Relaxed surfaces of Gd3CuO6 (P-1)

Miller indices refer to the conventional cell with roughly a = 3.7 Å, b = 5.5 Å, c = 6.9 Å, alpha = 91.2°, beta = 102.3°, gamma = 91.4°. A slab's termination, or an adsorbate's site, needn't be the most stable one. Unless it was free, the lattice is the bulk crystal's, which may come from another functional.

A (1-10) slab (8 Cu, 24 Gd and 48 O atoms), relaxed in r2SCAN:
80
Lattice="8.7228 0 0 -0.4667 10.0916 0 0 0 26.4739" pbc="T T F"
O 0.335 8.013 7.75
O 1.353 1.713 7.882
O 4.915 3.202 7.904
O 5.396 6.748 8.007
O 5.754 0.771 8.351
O 1.463 5.714 8.406
Gd 3.513 1.568 8.492
Gd 7.558 6.547 8.507
Cu 6.397 2.505 8.703
Gd 3.96 5.135 8.725
Cu 1.796 7.53 8.707
Gd -0.203 10.032 8.719
Gd 0.64 3.559 8.942
O 7.077 4.248 9.025
Gd 4.805 8.704 8.968
O 2.23 9.356 9.016
O 6.913 8.454 9.475
O 7.867 1.86 9.647
O 2.719 3.32 9.603
O 3.236 7.12 9.772
O 4.086 1.148 10.736
O 4.605 4.888 10.843
O 8.205 6.299 10.751
O 0.051 9.874 10.932
O 0.387 3.922 11.296
O 4.695 8.963 11.317
Gd 6.763 4.617 11.431
Gd 2.173 9.606 11.468
Cu 5.557 0.659 11.704
Cu 0.931 5.671 11.721
Gd 7.29 8.242 11.732
Gd 3.368 3.119 11.758
Gd 8.51 1.724 11.933
Gd 3.836 6.732 11.965
O 5.943 2.449 12.102
O 1.437 7.405 12.184
O 1.924 1.436 12.5
O 5.988 6.492 12.464
O 6.989 0.149 12.722
O 2.382 5.067 12.689
O 7.349 4.415 13.785
O 2.741 9.332 13.752
O 3.742 2.99 14.01
O 7.806 8.045 13.974
O 8.294 2.077 14.29
O 3.788 7.032 14.371
Gd 5.894 2.749 14.509
Gd 1.221 7.758 14.541
Gd 2.441 1.239 14.742
Gd 6.363 6.362 14.716
Cu 0.077 3.811 14.753
Cu 4.173 8.823 14.77
Gd 2.967 4.865 15.043
Gd 7.091 9.967 15.006
O 5.035 0.519 15.157
O 0.621 5.559 15.177
O 0.49 9.699 15.542
O 5.125 4.593 15.631
O 1.526 3.183 15.723
O 5.645 8.334 15.738
O 6.494 2.361 16.702
O 1.863 7.621 16.826
O 7.012 6.161 16.87
O 2.817 1.027 16.999
O 2.653 5.233 17.449
O 7.501 0.125 17.458
Gd 4.925 0.778 17.506
Gd 0.367 5.922 17.532
Gd 5.771 4.346 17.749
Cu 7.934 1.952 17.767
Cu 3.333 6.976 17.771
Gd 0.744 9.541 17.755
Gd 2.172 2.935 17.967
Gd 6.217 7.913 17.982
O 8.267 3.768 18.068
O 3.976 8.71 18.123
O 4.335 2.733 18.466
O 4.816 6.279 18.57
O -0.345 7.768 18.591
O 0.673 1.469 18.724

A (110) slab (8 Cu, 24 Gd and 48 O atoms), relaxed in r2SCAN:
80
Lattice="9.044 0 0 -0.2809 9.9667 0 0 0 26.7652" pbc="T T F"
O 5.825 1.126 8.044
O 1.162 6.109 8.044
O 0.617 2.152 8.269
O 4.999 7.135 8.269
O 4.226 3.294 8.642
O 8.608 8.277 8.642
Gd 7.479 2.491 8.654
Gd 2.816 7.475 8.654
Cu 4.241 1.466 8.931
Gd 1.858 3.952 8.921
Cu 8.623 6.449 8.931
Gd 6.239 8.935 8.92
O 8.447 4.6 9.106
O 3.785 9.583 9.106
Gd 0.977 0.222 9.363
Gd 5.358 5.205 9.363
O 7.927 0.722 9.763
O 3.264 5.705 9.763
O 2.813 1.575 10.184
O 7.195 6.559 10.184
O 6.55 3.333 10.651
O 1.888 8.316 10.651
O 1.492 4.106 11.113
O 5.873 9.09 11.113
Gd 8.358 4.666 11.436
Gd 3.695 9.65 11.436
O 0.776 0.227 11.681
O 5.157 5.211 11.681
Cu 5.166 3.387 11.898
Cu 0.503 8.37 11.898
Gd 7.53 0.817 11.997
Gd 2.867 5.8 11.997
O 5.247 1.577 12.177
O 0.585 6.561 12.177
Gd 1.887 2.212 12.269
Gd 6.269 7.195 12.269
O 8.726 2.729 12.525
O 4.063 7.712 12.525
O 3.711 3.512 13.09
O 8.093 8.495 13.09
O 3.134 0.317 13.676
O 7.515 5.3 13.676
O 7.164 1.1 14.24
O 2.501 6.083 14.24
Gd 4.958 1.617 14.496
Gd 0.296 6.6 14.496
O 1.598 2.251 14.588
O 5.979 7.235 14.588
Gd 8.359 3.012 14.768
Gd 3.697 7.995 14.768
Cu 1.68 0.442 14.868
Cu 6.061 5.425 14.867
O 6.069 3.601 15.085
O 1.407 8.585 15.085
Gd 2.869 4.146 15.329
Gd 7.25 9.129 15.329
O 0.691 4.706 15.652
O 5.073 9.689 15.652
O 0.295 0.496 16.114
O 4.677 5.479 16.114
O 4.032 2.253 16.582
O 8.413 7.237 16.582
O 7.962 3.107 17.002
O 3.3 8.09 17.002
Gd 5.868 3.607 17.403
Gd 1.206 8.59 17.403
O 2.78 4.212 17.659
O 7.161 9.195 17.66
Cu 2.604 2.363 17.834
Gd 0.325 4.86 17.845
Cu 6.985 7.346 17.834
Gd 4.707 9.844 17.845
O 2.619 0.535 18.123
Gd 8.41 1.337 18.111
O 7 5.518 18.123
Gd 3.748 6.321 18.111
O 6.228 1.677 18.496
O 1.565 6.66 18.496
O 1.021 2.703 18.721
O 5.402 7.686 18.721
